Relaxed surfaces of BaHg3ZnTe5 (P212121)

Miller indices refer to the conventional cell with roughly a = 10.8 Å, b = 11.2 Å, c = 11.0 Å. A slab's termination, or an adsorbate's site, needn't be the most stable one. Unless it was free, the lattice is the bulk crystal's, which may come from another functional.

A (110) slab (8 Ba, 24 Hg, 40 Te and 8 Zn atoms), relaxed in r2SCAN+rVV10:
80
Lattice="11.0415 0 0 0 15.5784 0 0 0 31.0118" pbc="T T F"
Te 8.933 3.467 8.241
Te 7.64 14.588 8.168
Te 10.275 7.394 8.465
Te 0.525 12.06 8.472
Hg 9.647 0.722 8.646
Hg 1.012 9.367 8.995
Te 7.384 10.102 9.283
Hg 8.874 12.461 9.431
Te 1.162 0.78 9.633
Hg 10.85 4.84 9.605
Zn 1.893 13.927 9.565
Ba 4.152 5.542 9.728
Te 4.848 2.261 10.253
Te 3.413 8.817 10.375
Zn 8.817 8.31 10.504
Hg 7.414 3.404 10.636
Te 4.073 13.358 10.918
Hg 5.537 10.842 11.195
Te 7.078 6.292 11.257
Ba 6.914 15.275 11.447
Te 1.531 4.697 11.763
Ba 1.504 11.285 12.014
Hg 10.972 -0.001 12.156
Te 9.597 13.156 12.329
Hg 1.78 7.499 12.373
Zn 3.591 2.777 12.458
Te 8.962 2.208 12.749
Te 10.304 8.798 12.705
Ba 9.63 5.475 13.523
Hg 3.707 14.237 13.637
Te 2.092 0.981 13.675
Hg 5.679 6.201 13.681
Te 6.546 10.47 13.75
Zn 7.834 12.712 14.302
Hg 6.865 2.055 14.616
Te 4.658 3.756 14.618
Te 3.52 7.753 14.62
Te 6.226 14.755 14.88
Te 2.141 12.334 15.144
Hg 4.271 10.514 15.321
Hg 9.791 8.836 15.69
Te 7.662 7.017 15.867
Te 0.705 4.596 16.131
Te 10.179 0.016 16.394
Hg 1.344 1.717 16.395
Te 9.04 11.598 16.391
Zn 2.313 6.638 16.71
Te 7.612 2.791 17.337
Te 1.026 8.881 17.262
Hg 0.158 13.15 17.331
Hg 9.228 5.114 17.375
Ba 4.11 13.876 17.489
Te 3.441 1.564 18.263
Te 4.784 10.553 18.306
Zn 9.111 0.995 18.554
Hg 7.301 11.852 18.639
Te 4.076 6.195 18.683
Hg 5.451 3.774 18.856
Ba 7.025 8.066 18.998
Te 7.052 14.654 19.249
Ba 1.393 4.076 19.565
Hg 0.016 8.509 19.816
Te 1.558 13.058 19.755
Te 9.594 5.992 20.094
Hg 1.893 0.368 20.376
Zn 3.296 11.041 20.508
Te 8.934 10.533 20.637
Te 10.369 1.511 20.758
Ba 9.673 13.808 21.284
Te 6.682 2.993 21.379
Zn 7.414 5.423 21.447
Hg 5.329 14.51 21.407
Hg 3.353 6.89 21.581
Te 1.863 9.248 21.729
Hg 6.532 9.984 22.017
Hg 4.127 3.05 22.366
Te 6.046 7.291 22.539
Te 4.754 11.957 22.547
Te 3.412 0.306 22.77
Te 2.119 4.762 22.844

A (110) slab (12 Ba, 36 Hg, 60 Te and 12 Zn atoms), relaxed in r2SCAN+rVV10:
120
Lattice="11.0415 0 0 0 15.5784 0 0 0 38.7972" pbc="T T F"
Te 7.602 14.593 8.144
Te 8.908 3.488 8.286
Te 0.5 12.067 8.405
Te 10.249 7.375 8.496
Hg 9.603 0.732 8.622
Hg 0.967 9.378 8.97
Te 7.381 10.089 9.262
Hg 8.848 12.465 9.394
Zn 1.866 13.938 9.494
Te 1.132 0.791 9.581
Hg 10.838 4.831 9.661
Ba 4.121 5.577 9.774
Te 4.835 2.303 10.256
Te 3.373 8.849 10.368
Zn 8.795 8.311 10.535
Hg 7.389 3.463 10.688
Te 4.051 13.394 10.862
Hg 5.505 10.899 11.124
Te 7.033 6.332 11.345
Ba 6.892 15.315 11.425
Te 1.507 4.714 11.824
Ba 1.452 11.325 11.949
Hg 10.928 0.039 12.103
Te 9.564 13.185 12.277
Hg 1.775 7.531 12.385
Zn 3.573 2.808 12.462
Te 10.295 8.811 12.734
Te 8.943 2.238 12.78
Te 2.075 0.969 13.617
Ba 9.586 5.515 13.589
Hg 3.696 14.229 13.608
Te 6.545 10.442 13.66
Hg 5.718 6.163 13.834
Zn 7.799 12.687 14.241
Hg 6.87 2.023 14.675
Te 4.645 3.71 14.657
Te 3.496 7.719 14.652
Te 6.211 14.729 14.847
Te 2.182 12.282 15.081
Hg 4.304 10.446 15.274
Hg 9.775 8.862 15.698
Te 7.651 7.042 16.022
Te 0.654 4.582 16.171
Te 10.149 0.004 16.347
Hg 1.299 1.704 16.304
Te 9.09 11.606 16.29
Zn 2.211 6.666 16.712
Hg 0.223 13.171 17.195
Te 7.573 2.739 17.405
Te 0.97 8.872 17.36
Hg 9.176 5.068 17.46
Ba 4.179 13.718 17.477
Te 3.427 1.427 18.133
Te 4.935 10.388 18.187
Zn 8.952 0.794 18.524
Te 4.107 6.056 18.569
Hg 7.45 11.676 18.588
Hg 5.347 3.552 18.97
Te 7.074 14.493 19.167
Ba 6.993 7.846 19.304
Ba 1.472 3.96 19.493
Te 1.553 12.892 19.63
Hg 10.868 8.254 19.827
Hg 1.929 0.13 20.209
Te 9.628 5.751 20.228
Zn 3.431 11.012 20.273
Te 10.456 1.418 20.61
Te 8.948 10.379 20.664
Hg 3.655 6.739 21.337
Ba 9.699 13.667 21.32
Te 6.49 2.934 21.437
Te 2.052 9.067 21.392
Hg 5.743 14.214 21.603
Zn 7.731 5.14 22.085
Te 4.629 11.802 22.45
Te 3.569 0.2 22.507
Hg 6.82 10.103 22.493
Te 6.174 7.224 22.626
Te 2.13 4.765 22.775
Hg 4.254 2.944 23.099
Hg 9.824 1.36 23.524
Te 7.703 15.102 23.716
Te 0.691 12.655 23.95
Te 9.017 4.087 24.145
Te 10.166 8.096 24.14
Hg 1.35 9.783 24.122
Zn 2.278 14.697 24.556
Hg 0.197 5.643 24.963
Te 1.024 1.364 25.137
Ba 4.066 6.291 25.208
Te 7.596 10.838 25.18
Hg 9.216 13.155 25.189
Te 3.422 9.568 26.017
Te 4.774 2.995 26.063
Zn 9.094 8.998 26.336
Hg 7.296 4.275 26.412
Te 4.043 14.2 26.521
Hg 5.407 11.767 26.694
Ba 6.973 0.481 26.848
Te 7.028 7.093 26.973
Ba 1.371 12.07 27.373
Te 1.512 5.474 27.452
Hg 11.026 0.907 27.673
Te 9.572 13.991 27.936
Hg 1.868 8.343 28.11
Zn 3.274 3.495 28.262
Te 8.894 2.957 28.43
Te 10.356 9.503 28.541
Ba 9.641 6.229 29.023
Hg 5.317 6.975 29.136
Te 6.653 11.015 29.216
Zn 7.387 13.447 29.303
Hg 3.328 14.92 29.403
Te 1.86 1.717 29.535
Hg 6.487 2.429 29.827
Hg 4.082 11.074 30.175
Te 4.728 4.431 30.302
Te 6.02 15.318 30.392
Te 3.388 8.318 30.511
Te 2.082 12.792 30.653

A (101) slab (8 Ba, 24 Hg, 40 Te and 8 Zn atoms), relaxed in r2SCAN+rVV10:
80
Lattice="11.1873 0 0 0 15.4741 0 0 0 30.7858" pbc="T T F"
Te 8.126 15.187 8.039
Te 0.366 11.893 8.127
Te 9.065 3.892 8.193
Te 10.53 7.96 8.267
Zn 9.828 1.469 8.654
Zn 1.208 9.524 8.904
Hg 1.24 14.252 9.038
Te 7.322 10.552 9.232
Hg 8.931 12.825 9.171
Hg 10.966 5.457 9.417
Te 1.017 1.361 9.629
Ba 4.311 5.898 9.829
Te 5.054 2.564 9.855
Te 3.352 9.184 10.232
Hg 7.535 3.772 10.589
Hg 9.129 9.024 10.634
Te 4.019 13.723 10.734
Hg 5.532 11.424 11.189
Te 7.253 6.588 11.31
Ba 6.948 15.452 11.283
Te 1.499 5.014 11.542
Ba 1.425 11.698 11.722
Te 9.7 13.462 12.091
Hg 10.929 0.503 12.156
Hg 3.909 2.873 12.31
Hg 1.909 7.75 12.289
Te 8.841 2.51 12.819
Te 10.674 9.135 12.977
Ba 9.886 5.74 13.437
Hg 3.692 14.298 13.502
Te 2.061 1.162 13.626
Te 6.422 10.468 13.629
Hg 5.974 6.297 13.771
Hg 7.793 12.868 14.186
Te 3.679 7.823 14.512
Zn 6.955 2.21 14.656
Te 4.921 3.868 14.683
Te 6.149 15.097 14.774
Te 2.396 12.161 14.93
Zn 4.298 10.341 15.131
Zn 9.891 9.073 15.655
Te 7.99 7.253 15.855
Te 0.556 4.316 16.012
Te 10.514 0.071 16.102
Zn 1.362 1.729 16.13
Te 9.273 11.591 16.274
Hg 2.2 6.545 16.6
Hg 0.38 13.116 17.014
Te 7.654 2.777 17.159
Te 0.828 8.946 17.157
Hg 9.286 5.116 17.284
Ba 4.293 13.674 17.349
Te 5.08 10.279 17.809
Te 3.248 1.43 17.967
Hg 9.503 1.066 18.475
Hg 7.503 11.664 18.496
Hg 5.336 3.437 18.63
Te 4.106 5.952 18.694
Ba 7.019 7.716 19.064
Te 7.093 14.4 19.243
Ba 1.354 3.961 19.502
Te 1.66 12.825 19.476
Hg 11.126 7.989 19.597
Te 9.612 5.691 20.052
Hg 1.941 0.167 20.197
Hg 3.536 10.389 20.151
Te 8.946 10.229 20.554
Te 10.647 1.375 20.931
Ba 9.904 13.515 20.957
Te 6.611 2.578 21.157
Hg 5.372 13.957 21.369
Hg 3.337 6.589 21.615
Te 1.728 8.861 21.554
Hg 6.834 5.162 21.748
Zn 6.802 9.889 21.882
Zn 4.235 2.471 22.132
Te 4.936 11.454 22.519
Te 3.471 0.047 22.593
Te 2.532 4.226 22.747
Te 5.96 7.521 22.658

A (101) slab (12 Ba, 36 Hg, 60 Te and 12 Zn atoms), relaxed in r2SCAN+rVV10:
120
Lattice="11.1873 0 0 0 15.4741 0 0 0 38.5215" pbc="T T F"
Te 0.34 11.888 8.121
Te 8.076 15.174 8.06
Te 9.009 3.897 8.237
Te 10.508 7.941 8.273
Zn 9.771 1.465 8.657
Zn 1.178 9.52 8.899
Hg 1.205 14.255 9.019
Te 7.316 10.542 9.195
Hg 8.919 12.826 9.208
Hg 10.943 5.443 9.43
Te 0.973 1.367 9.602
Ba 4.26 5.885 9.801
Te 5.034 2.562 9.884
Te 3.331 9.178 10.216
Hg 9.074 8.994 10.637
Hg 7.502 3.788 10.651
Te 4.009 13.734 10.711
Hg 5.507 11.425 11.127
Ba 6.929 15.458 11.312
Te 7.164 6.599 11.356
Te 1.473 5.001 11.558
Ba 1.413 11.705 11.703
Hg 10.886 0.516 12.127
Te 9.682 13.46 12.1
Hg 3.911 2.895 12.343
Hg 1.893 7.741 12.269
Te 8.813 2.511 12.875
Te 10.661 9.132 12.96
Ba 9.829 5.766 13.413
Te 6.424 10.44 13.548
Hg 3.708 14.306 13.485
Te 2.038 1.139 13.582
Hg 5.966 6.278 13.871
Hg 7.744 12.839 14.19
Te 3.638 7.814 14.513
Te 4.902 3.839 14.736
Zn 6.953 2.193 14.752
Te 6.138 15.076 14.808
Te 2.451 12.141 14.89
Zn 4.345 10.31 15.106
Zn 9.886 9.062 15.628
Te 0.504 4.294 15.945
Te 7.973 7.257 15.92
Te 10.478 0.082 16.108
Zn 1.327 1.705 16.058
Te 9.308 11.574 16.211
Hg 2.064 6.569 16.547
Hg 0.433 13.135 16.858
Te 0.784 8.953 17.206
Te 7.602 2.768 17.272
Hg 9.24 5.076 17.273
Ba 4.337 13.561 17.391
Te 5.191 10.175 17.707
Te 3.251 1.341 17.841
Hg 9.286 0.848 18.506
Te 4.163 5.841 18.492
Hg 7.624 11.534 18.469
Hg 5.255 3.25 18.856
Te 7.183 14.289 19.15
Ba 7 7.64 19.224
Ba 1.407 3.895 19.298
Te 1.589 12.72 19.372
Hg 10.848 8.285 19.666
Te 9.757 5.694 20.029
Hg 3.692 10.686 20.015
Hg 2.03 0.001 20.053
Te 8.845 10.193 20.681
Te 10.784 1.36 20.814
Ba 9.931 13.447 21.131
Hg 3.646 6.459 21.248
Te 2.008 8.767 21.25
Te 6.378 2.582 21.316
Hg 6.026 13.874 21.664
Hg 7.658 4.965 21.975
Te 3.715 15.435 22.311
Te 4.884 11.453 22.413
Zn 6.921 9.829 22.464
Te 2.379 4.278 22.601
Te 6.097 7.241 22.577
Zn 4.292 2.473 22.893
Zn 9.939 1.225 23.416
Te 8.045 14.868 23.631
Te 0.544 11.933 23.714
Te 10.495 7.696 23.786
Zn 1.36 9.342 23.77
Te 9.232 3.721 24.008
Hg 2.151 14.17 24.332
Hg 0.372 5.257 24.65
Te 7.632 10.396 24.94
Te 0.83 1.095 24.973
Hg 9.302 12.703 25.036
Ba 4.235 5.769 25.108
Te 5.067 2.402 25.561
Te 3.219 9.024 25.647
Hg 9.504 8.64 26.179
Hg 7.486 3.794 26.252
Hg 5.292 11.019 26.394
Te 4.088 13.549 26.421
Ba 7.006 15.304 26.819
Te 7.067 6.534 26.964
Te 1.57 4.935 27.166
Ba 1.336 11.551 27.21
Hg 11.1 0.11 27.394
Te 9.603 13.275 27.811
Hg 3.48 2.54 27.885
Hg 1.908 7.747 27.87
Te 8.925 2.357 28.306
Te 10.628 8.973 28.638
Ba 9.853 5.65 28.721
Te 6.567 10.168 28.92
Hg 5.35 6.091 29.092
Te 1.723 0.993 29.326
Hg 3.326 14.183 29.313
Hg 6.799 12.753 29.503
Zn 6.772 2.015 29.623
Zn 4.177 10.069 29.865
Te 4.915 3.594 30.248
Te 3.415 7.638 30.285
Te 5.933 15.12 30.4
Te 2.482 11.835 30.461

A (112) slab (12 Ba, 36 Hg, 60 Te and 12 Zn atoms), relaxed in r2SCAN+rVV10 with the first 44 atoms held:
120
Lattice="15.5784 0 0 0.4893 19.0883 0 0 0 29.3492" pbc="T T F"
Hg 3.534 4.574 12.403
Hg 6.738 7.453 12.442
Te 1.351 12.143 12.455
Te 7.083 0.815 12.674
Ba 6.143 16.737 12.819
Hg 0.728 14.819 12.9
Te 15.753 8.468 12.995
Te 9.437 15.661 13.039
Zn 14.721 10.895 13.074
Te 2.751 2.013 13.365
Te 11.631 0.235 13.925
Hg 11.726 3.062 13.942
Te 14.518 3.798 13.936
Te 11.776 7.814 13.858
Ba 7.849 3.904 13.978
Hg 2.877 8.542 13.97
Te 5.322 13.63 14.14
Ba 11.991 13.555 14.054
Hg 9.419 18.379 14.178
Hg 14.196 6.558 14.419
Hg 5.068 1.093 14.7
Te 2.91 5.88 14.782
Hg 8.114 13.868 14.837
Te 0.519 18.726 14.827
Te 9.448 11.327 14.864
Zn 0.759 2.131 15.092
Ba 6.152 10.368 15.07
Te 7.202 7.073 15.242
Te 1.511 14.759 15.636
Hg 10.076 6.612 15.704
Te 14.087 11.293 15.694
Te 5.093 17.665 15.985
Zn 3.502 13.091 16.096
Zn 5.119 5.709 16.164
Te 2.858 10.516 16.159
Hg 13.678 18.612 16.199
Te 10.392 3.877 16.349
Te 12.757 15.807 16.538
Hg 2.219 17.381 16.573
Te 5.753 3.105 16.655
Hg 11.568 10.925 16.907
Hg 14.772 13.804 16.946
Te 9.385 18.494 16.958
Te 15.117 7.166 17.178
Te 6.046 5.699 7.195
Te 14.999 13.375 8.143
Te 7.735 1.86 8.17
Te 1.334 9.23 8.511
Ba 13.757 10.177 8.516
Zn 5.819 3.569 8.814
Te 10.596 14.586 8.79
Te 3.93 1.63 8.937
Hg 7.712 6.857 8.912
Te 4.03 12.736 9.101
Hg 11.042 17.125 9.237
Te 12.969 6.968 9.45
Te 6.741 16.263 9.408
Ba 3.834 7.101 9.506
Hg 6.557 19.017 9.501
Ba 0.424 16.33 9.563
Hg 1.355 11.862 9.676
Te 11.37 0.438 9.83
Hg 13.043 13.869 10.122
Hg 4.106 15.207 10.18
Te 14.947 0.553 10.253
Hg 9.262 2.415 10.286
Te 1.497 4.87 10.3
Hg 15.702 7.37 10.357
Te 7.871 12.287 10.369
Ba 13.833 3.811 10.573
Zn 8.648 14.796 10.606
Hg 2 1.059 10.842
Te 9.015 8.237 10.812
Te 6.027 4.842 11.274
Zn 11.293 7.007 11.434
Te 12.585 11.327 11.49
Hg 5.299 12.294 11.617
Te 10.485 4.351 11.777
Zn 13.495 18.624 11.784
Te 2.765 16.818 11.912
Te 4.71 9.382 12.002
Hg 9.732 11.324 12.07
Te 13.771 15.89 12.101
Ba 13.676 4.091 17.363
Te 8.364 14.999 17.392
Hg 8.262 2.125 17.484
Te 1.371 2.941 17.525
Hg 1.865 5.999 17.744
Zn 7.113 17.33 17.778
Te 11.098 8.232 17.87
Hg 6.895 12.889 18.264
Te 4.354 14.239 18.355
Hg 4.052 9.278 18.479
Ba 3.894 0.782 18.628
Te 12.757 0.929 18.572
Te 4.39 6.463 18.585
Zn 8.692 8.43 18.615
Ba 0.327 10.17 18.567
Te 6.816 10.181 18.567
Hg 15.585 0.775 18.693
Hg 11.015 14.968 18.72
Te 10.767 12.241 19.234
Zn 10.855 18.822 19.347
Te 1.909 17.625 19.405
Ba 14.152 16.673 19.536
Te 15.2 13.371 19.712
Hg 3.31 12.312 19.831
Hg 10.269 4.811 20.127
Zn 13.122 11.828 20.105
Te 9.244 1.993 20.176
Te 6.373 17.509 20.226
Hg 13.001 7.46 20.291
Hg 6.153 4.735 20.424
Te 8.177 6.521 20.365
Te 12.895 4.778 20.655
Hg 6.754 0.93 20.79
Te 10.994 16.767 20.819
Te 2.848 9.972 20.933
Te 4.735 2.761 21.438
Te 13.916 9.728 21.355

A (011) slab (8 Ba, 24 Hg, 40 Te and 8 Zn atoms), relaxed in r2SCAN+rVV10 with the first 34 atoms held:
80
Lattice="10.8412 0 0 0 15.7184 0 0 0 30.7516" pbc="T T F"
Hg 3.358 3.385 12.222
Hg 1.897 7.896 12.191
Te 9.561 13.985 12.169
Te 8.832 2.627 12.709
Te 10.333 9.281 12.92
Te 6.237 10.649 13.271
Te 1.926 1.166 13.355
Hg 3.523 14.55 13.38
Ba 9.532 5.943 13.475
Zn 5.667 6.423 14.04
Hg 7.483 13.021 14.023
Te 3.494 7.84 14.525
Hg 6.791 2.383 14.64
Te 4.604 4.105 14.604
Te 2.009 12.524 14.774
Te 5.929 15.261 14.775
Hg 4.05 10.591 14.993
Hg 9.471 9.108 15.759
Te 0.509 4.438 15.977
Te 7.43 7.175 15.977
Hg 1.37 1.598 16.112
Te 10.025 15.594 16.147
Te 8.915 11.86 16.227
Hg 2.062 6.678 16.728
Zn 0.246 13.277 16.711
Ba 4.111 13.756 17.276
Te 7.347 2.815 17.397
Hg 8.944 5.149 17.371
Te 0.817 9.051 17.48
Te 4.912 10.419 17.831
Te 3.411 1.354 18.042
Hg 8.779 0.596 18.529
Te 4.141 5.715 18.583
Hg 7.318 11.804 18.56
Te 0.305 12.233 8.07
Te 7.461 15.221 8.068
Te 8.577 4.23 8.193
Te 9.925 7.991 8.204
Hg 9.171 1.515 8.535
Hg 1.172 9.552 8.831
Hg 1.252 14.552 9.022
Zn 10.387 5.696 9.226
Te 7.069 10.859 9.245
Ba 4.23 6.013 9.524
Hg 8.699 13.161 9.47
Te 0.909 1.414 9.614
Te 4.802 2.719 9.934
Te 3.502 9.331 10.259
Hg 7.243 3.967 10.718
Hg 8.581 9.081 10.706
Te 3.995 13.754 10.69
Zn 5.27 11.487 11.009
Te 1.254 5.298 11.141
Ba 6.65 0.14 11.366
Ba 1.302 11.836 11.531
Te 6.756 6.712 11.625
Zn 10.6 0.701 11.942
Zn 5.18 3.28 18.809
Te 1.335 12.988 19.127
Ba 6.722 7.864 19.22
Ba 1.23 3.842 19.386
Te 6.674 14.402 19.611
Zn 10.69 8.212 19.743
Hg 1.823 0.014 20.034
Hg 3.16 10.619 20.046
Te 9.416 5.946 20.062
Te 8.923 10.369 20.493
Te 10.223 1.262 20.817
Te 6.329 2.567 21.138
Ba 9.651 13.687 21.227
Hg 3.279 6.539 21.282
Te 1.649 8.841 21.507
Zn 4.966 14.004 21.526
Hg 6.672 5.147 21.729
Hg 6.593 10.148 21.921
Hg 3.751 2.466 22.217
Te 4.505 11.709 22.548
Te 3.156 15.469 22.559
Te 2.041 4.479 22.684
Te 5.726 7.466 22.682

A (021) slab (12 Ba, 36 Hg, 60 Te and 12 Zn atoms), relaxed in r2SCAN+rVV10 with the first 58 atoms held:
120
Lattice="10.8412 0 0 0 24.7551 0 0 0 31.4634" pbc="T T F"
Te 7.43 6.371 12.161
Hg 3.523 22.39 12.347
Hg 6.791 1.402 12.414
Te 4.912 10.036 12.89
Te 0.509 3.776 13.03
Hg 2.062 6.138 13.031
Te 0.817 8.627 12.991
Hg 7.318 11.58 13.142
Te 6.701 14.376 13.163
Te 1.28 12.907 13.311
Hg 1.897 15.702 13.332
Hg 7.483 21.145 13.442
Te 5.929 23.507 13.444
Te 6.237 18.656 13.482
Te 10.333 17.247 13.584
Hg 1.37 1.126 14.06
Hg 8.944 4.893 14.126
Te 2.009 20.912 14.312
Te 10.025 24.259 14.64
Hg 3.358 11.434 14.794
Te 7.347 2.688 14.892
Te 4.141 5.814 15.095
Ba 6.73 8.112 15.086
Hg 4.05 19.148 15.133
Ba 9.532 14.259 15.17
Zn 10.595 8.796 15.37
Te 8.832 10.871 15.496
Zn 5.667 14.892 15.553
Te 3.494 16.39 15.563
Te 8.915 20.743 15.901
Zn 0.246 22.24 15.91
Te 3.411 1.507 15.968
Zn 5.174 3.581 16.093
Hg 9.471 17.985 16.33
Ba 4.111 22.874 16.294
Ba 1.309 4.265 16.377
Te 9.561 6.564 16.368
Te 1.926 9.69 16.572
Hg 8.779 0.943 16.67
Te 4.604 12.874 16.824
Te 7.43 16.221 17.151
Hg 3.523 7.485 17.337
Hg 6.791 11.252 17.404
Te 4.912 19.885 17.88
Te 0.509 13.626 18.019
Hg 2.062 15.988 18.021
Te 0.817 18.477 17.981
Hg 7.318 21.43 18.131
Te 6.701 24.226 18.153
Hg 1.897 0.797 18.322
Te 1.28 22.756 18.301
Hg 7.483 6.239 18.432
Te 5.929 8.602 18.434
Te 6.237 3.751 18.472
Te 10.333 2.342 18.574
Hg 1.37 10.975 19.049
Hg 8.944 14.742 19.116
Te 2.009 6.006 19.302
Te 4.84 0.135 7.788
Te 10.101 23.515 7.796
Hg 0.204 21.062 7.924
Hg 6.305 2.337 8.102
Te 6.865 4.927 8.221
Te 0.38 18.425 8.234
Te 1.98 11.349 9.173
Te 7.045 17.472 9.626
Te 9.909 14.372 9.658
Hg 1.279 15.779 9.906
Hg 9.014 19.308 9.879
Ba 6.946 23.054 9.927
Te 4.17 20.888 10.013
Hg 3.843 1.178 10.095
Ba 9.639 4.517 10.224
Hg 2.781 9.021 10.22
Zn 10.446 23.872 10.348
Te 8.722 1.215 10.441
Te 3.145 6.346 10.375
Zn 5.529 5.1 10.461
Te 8.686 10.988 10.722
Zn 0.178 12.227 10.893
Te 3.614 16.412 11.063
Zn 5.392 18.87 11.058
Ba 4.091 12.928 11.341
Ba 1.557 19.216 11.436
Te 9.645 21.465 11.549
Te 1.84 24.556 11.54
Hg 8.591 16.07 11.613
Hg 9.166 8.514 11.747
Te 4.557 3.11 11.897
Te 9.978 9.267 19.567
Hg 3.746 3.863 19.716
Te 7.26 12.576 19.924
Te 4.225 15.667 19.914
Hg 3.171 21.063 19.85
Ba 6.978 17.917 20.027
Ba 9.512 24.205 20.122
Zn 10.813 18.262 20.406
Te 9.035 20.72 20.401
Zn 5.599 0.15 20.57
Te 3.266 1.389 20.742
Zn 0.109 7.278 21.003
Te 3.301 11.163 21.022
Te 8.566 6.031 21.088
Zn 5.026 13.261 21.115
Hg 8.202 3.356 21.243
Ba 4.219 7.86 21.239
Hg 9.264 11.199 21.368
Ba 1.526 14.079 21.536
Te 9.591 16.245 21.45
Hg 3.593 17.824 21.584
Hg 6.7 21.354 21.558
Te 1.624 19.661 21.838
Te 4.489 22.761 21.805
Te 7.401 1.029 22.29
Te 1.444 7.451 23.242
Te 5.801 18.708 23.229
Hg 0.884 10.04 23.361
Hg 5.624 16.07 23.539
Te 10.261 12.242 23.675
Te 4.681 13.618 23.667

A (122) slab (12 Ba, 36 Hg, 60 Te and 12 Zn atoms), relaxed in r2SCAN+rVV10 with the first 43 atoms held:
120
Lattice="15.7184 0 0 7.7562 23.0627 0 0 0 26.8025" pbc="T T F"
Hg 11.671 9.142 11.514
Hg 12.334 4.901 11.594
Hg 16.797 15.018 11.695
Ba 15.577 8.336 12.012
Hg 7.16 10.526 11.983
Te 14.424 13.59 11.977
Te 14.553 3.169 12.171
Te 9.026 8.252 12.157
Hg 16.887 4.662 12.739
Te 16.299 20.32 12.818
Ba 9.718 16.757 12.908
Hg 14.366 22.314 13.308
Te 6.402 15.838 13.39
Te 3.194 2.763 13.534
Te 5.069 7.251 13.562
Te 11.615 21.631 13.559
Te 17.452 10.751 13.658
Te 10.467 13.46 13.698
Te 13.056 17.321 13.703
Te 7.879 4.245 13.805
Zn 15.018 11.804 13.787
Te 13.091 9.882 13.917
Ba 19.635 13.431 13.863
Te 7.88 22.701 13.862
Zn 9.296 6.452 14.09
Te 17.76 16.34 14.146
Te 20.659 19.758 14.124
Te 11.28 0.943 14.153
Te 11.613 5.261 14.258
Hg 5.127 4.608 14.435
Hg 14.12 1.707 14.574
Te 6.437 11.22 14.627
Hg 18.325 21.268 14.644
Hg 18.415 8.166 14.693
Zn 20.193 17.231 14.722
Zn 2.441 0.446 14.754
Hg 7.823 13.731 14.761
Te 16.176 6.449 14.87
Ba 9.775 10.279 14.876
Hg 13.335 7.305 15.036
Hg 11.671 19.335 15.208
Hg 12.334 15.094 15.288
Hg 9.04 2.148 15.389
Te 7.393 17.842 7.042
Te 14.433 3.128 8.026
Ba 7.877 21.109 8.406
Te 16.977 21.052 8.441
Hg 21.099 17.957 8.763
Hg 16.096 4.803 9.148
Te 16.34 10.028 9.099
Ba 9.741 6.496 9.318
Hg 8.979 17.462 9.303
Te 12.035 19.966 9.344
Hg 14.426 21.224 9.264
Te 6.468 5.419 9.511
Te 1.712 0.707 9.671
Te 11.601 11.362 9.743
Te 11.033 15.69 9.792
Te 20.895 22.611 9.775
Te 10.566 3.323 9.948
Te 15.753 16.979 9.874
Te 13.042 7.114 10.039
Te 5.298 9.559 10.032
Hg 14.38 11.627 10.025
Zn 14.907 1.532 10.078
Hg 18.639 10.984 10.234
Te 8.05 12.617 10.19
Zn 17.133 19.147 10.156
Ba 4.077 3.121 10.284
Te 19.025 13.802 10.371
Hg 13.137 17.547 10.398
Te 2.237 6.169 10.559
Te 19.476 18.061 10.829
Te 6.557 0.888 10.923
Zn 5.16 7.146 10.933
Ba 9.908 0.101 11.046
Zn 10.437 13.348 11.017
Hg 5.979 14.115 11.048
Hg 8.001 3.503 11.083
Hg 10.356 21.533 11.081
Te 8.257 19.412 11.315
Hg 21.151 20.421 11.415
Ba 15.599 18.489 15.559
Te 6.608 0.734 15.743
Hg 22.568 20.988 15.773
Te 14.436 13.25 15.942
Te 8.976 18.438 15.893
Hg 6.45 8.743 16.174
Zn 17.378 10.999 16.272
Hg 16.761 14.722 16.307
Ba 1.897 3.806 16.512
Te 8.698 7.281 16.56
Zn 11.562 4.676 16.985
Zn 15.226 21.803 16.976
Te 14.272 2.984 17.1
Zn 9.332 16.242 17.19
Te 5.214 4.037 17.327
Te 3.945 9.106 17.334
Hg 5.289 14.648 17.319
Te 20.811 17.475 17.323
Te 2.751 0.615 17.391
Te 18.754 13.056 17.407
Te 17.525 20.784 17.407
Ba 11.804 0.598 17.497
Hg 4.487 6.523 17.561
Te 7.97 14.1 17.598
Te 13.119 20.2 17.623
Hg 13.649 10.896 17.679
Hg 15.715 0.688 17.768
Hg 11.07 8.525 17.81
Te 9.743 3.218 17.924
Te 13.006 6.632 17.866
Te 16.002 9.678 17.923
Hg 18.237 17.654 17.994
Te 10.995 11.222 18.056
Te 11.603 15.432 18.096
Hg 13.355 17.493 18.157
Ba 9.742 20.578 18.34
Te 22.14 21.389 18.51
Te 15.951 16.41 18.624
